Relaxed crystal structures

BaSrHgGe (F-43m), relaxed in r2SCAN:
{"group": "F-43m", "cell": {"a": 8.011}, "sites": [["Ge", "4a", 0, 0, 0], ["Hg", "4b", 0.5, 0.5, 0.5], ["Sr", "4c", 0.25, 0.25, 0.25], ["Ba", "4d", 0.75, 0.75, 0.75]]}

BaSrZnGe (F-43m), relaxed in r2SCAN:
{"group": "F-43m", "cell": {"a": 7.905}, "sites": [["Ge", "4a", 0, 0, 0], ["Zn", "4b", 0.5, 0.5, 0.5], ["Sr", "4c", 0.25, 0.25, 0.25], ["Ba", "4d", 0.75, 0.75, 0.75]]}

KBaTlGe (F-43m), relaxed in r2SCAN:
{"group": "F-43m", "cell": {"a": 8.156}, "sites": [["Ge", "4a", 0, 0, 0], ["Tl", "4b", 0.5, 0.5, 0.5], ["K", "4c", 0.25, 0.25, 0.25], ["Ba", "4d", 0.75, 0.75, 0.75]]}

BaSrHgGe (Imma), relaxed in r2SCAN:
{"group": "Imma", "cell": {"a": 4.949, "b": 4.27, "c": 25.188}, "sites": [["Sr", "4e", 0, 0.25, 0.0616], ["Ge", "4e", 0, 0.25, 0.5317], ["Ba", "4e", 0, 0.25, 0.6731], ["Hg", "4e", 0, 0.25, 0.2082]]}

BaSrHgGe (P4/nmm), relaxed in r2SCAN:
{"group": "P4/nmm", "origin": 2, "cell": {"a": 5.645, "c": 7.993}, "sites": [["Sr", "2a", 0.75, 0.25, 0], ["Ba", "2b", 0.75, 0.25, 0.5], ["Ge", "2c", 0.25, 0.25, 0.2295], ["Hg", "2c", 0.25, 0.25, 0.7769]]}
